Relaxed crystal structures

KLaNiN2 (R-3m), relaxed in r2SCAN:
{"group": "R-3m", "cell": {"a": 4.608, "c": 35.827}, "sites": [["K", "6c", 0, 0, 0.1284], ["La", "6c", 0, 0, 0.3901], ["Ni", "3a", 0, 0, 0], ["Ni", "3b", 0, 0, 0.5], ["N", "6c", 0, 0, 0.0483], ["N", "6c", 0, 0, 0.4514]]}

KLaNiN2 (Pnma), relaxed in r2SCAN:
{"group": "Pnma", "cell": {"a": 7.997, "b": 3.86, "c": 12.322}, "sites": [["K", "4c", 0.6093, 0.25, 0.1009], ["La", "4c", 0.1252, 0.25, 0.1017], ["Ni", "4c", 0.8655, 0.75, 0.2347], ["N", "4c", 0.9093, 0.75, 0.0951], ["N", "4c", 0.3248, 0.75, 0.1281]]}

KLaNiN2 (P2/m), relaxed in r2SCAN:
{"group": "P2/m", "cell": {"a": 7.7, "b": 3.546, "c": 28.966, "beta": 91.81}, "sites": [["Ni", "2m", 0.251, 0, 0], ["N", "2m", 0.2581, 0, 0.0637], ["N", "2m", 0.7569, 0, 0.0637], ["La", "2n", 0.0075, 0.5, 0.0633], ["La", "2n", 0.5075, 0.5, 0.0637], ["La", "2m", 0.2686, 0, 0.1553], ["La", "2m", 0.7683, 0, 0.1553], ["N", "2n", 0.0169, 0.5, 0.1427], ["N", "2n", 0.5171, 0.5, 0.1439], ["Ni", "2n", 0.0249, 0.5, 0.2089], ["Ni", "2n", 0.5249, 0.5, 0.2108], ["N", "2m", 0.0265, 0, 0.2212], ["N", "2m", 0.5263, 0, 0.2232], ["K", "2m", 0.2724, 0, 0.2922], ["K", "2m", 0.7967, 0, 0.2916], ["N", "2m", 0.042, 0, 0.3699], ["Ni", "2n", 0.0421, 0.5, 0.3704], ["K", "2m", 0.3032, 0, 0.438], ["K", "2m", 0.7818, 0, 0.4335], ["N", "2n", 0.5583, 0.5, 0.4866]]}

KLaNiN2 (Cmce), relaxed in r2SCAN:
{"group": "Cmce", "cell": {"a": 5.429, "b": 12.237, "c": 11.259}, "sites": [["La", "8f", 0, 0.1007, 0.8754], ["K", "8f", 0, 0.103, 0.3756], ["N", "8f", 0, 0.1253, 0.6531], ["N", "8f", 0, 0.0952, 0.0961], ["Ni", "8f", 0, 0.2359, 0.123]]}

KLaNiN2 (C2/m), relaxed in r2SCAN:
{"group": "C2/m", "cell": {"a": 87.088, "b": 3.548, "c": 7.691, "beta": 91.64}, "sites": [["N", "4i", 0.005, 0.5, 0.0531], ["N", "4i", 0.0043, 0.5, 0.5609], ["K", "4i", 0.021, 0, 0.3133], ["K", "4i", 0.021, 0, 0.7932], ["N", "4i", 0.0457, 0, 0.5588], ["Ni", "4i", 0.0459, 0.5, 0.5585], ["K", "4i", 0.0683, 0, 0.3083], ["K", "4i", 0.0682, 0, 0.824], ["N", "4i", 0.0924, 0, 0.0738], ["Ni", "4i", 0.0923, 0.5, 0.0738], ["K", "4i", 0.1183, 0, 0.3168], ["K", "4i", 0.1183, 0, 0.8476], ["N", "4i", 0.1417, 0, 0.0898], ["N", "4i", 0.1408, 0, 0.5895], ["Ni", "4i", 0.1457, 0.5, 0.0911], ["Ni", "4i", 0.1449, 0.5, 0.5909], ["La", "4i", 0.1637, 0, 0.3474], ["La", "4i", 0.1637, 0, 0.8465], ["N", "4i", 0.1677, 0.5, 0.0982], ["N", "4i", 0.1672, 0.5, 0.5981], ["La", "4i", 0.1941, 0.5, 0.1068], ["La", "4i", 0.194, 0.5, 0.6068], ["N", "4i", 0.1939, 0, 0.3576], ["N", "4i", 0.194, 0, 0.856], ["Ni", "4i", 0.2152, 0, 0.3642], ["Ni", "4i", 0.2152, 0, 0.8631], ["N", "4i", 0.2368, 0, 0.3707], ["N", "4i", 0.2368, 0, 0.8707], ["La", "4i", 0.2354, 0.5, 0.1203], ["La", "4i", 0.2354, 0.5, 0.6203]]}

KLaNiN2 (Pnma), relaxed in r2SCAN:
{"group": "Pnma", "cell": {"a": 26.378, "b": 5.213, "c": 8.789}, "sites": [["K", "4c", 0.1605, 0.25, 0.1345], ["K", "4c", 0.3, 0.25, 0.4178], ["K", "4c", 0.3285, 0.25, 0.0513], ["La", "4c", 0.0501, 0.25, 0.4986], ["La", "4c", 0.448, 0.25, 0.714], ["La", "4c", 0.4532, 0.25, 0.2855], ["Ni", "4c", 0.0436, 0.25, 0.0058], ["Ni", "4c", 0.1133, 0.25, 0.7982], ["Ni", "4c", 0.241, 0.25, 0.7516], ["N", "4c", 0.043, 0.25, 0.795], ["N", "4c", 0.0448, 0.25, 0.2213], ["N", "4c", 0.178, 0.25, 0.778], ["N", "4c", 0.3039, 0.25, 0.7375], ["N", "4c", 0.3497, 0.25, 0.7291], ["N", "4c", 0.4588, 0.25, 0.0033]]}
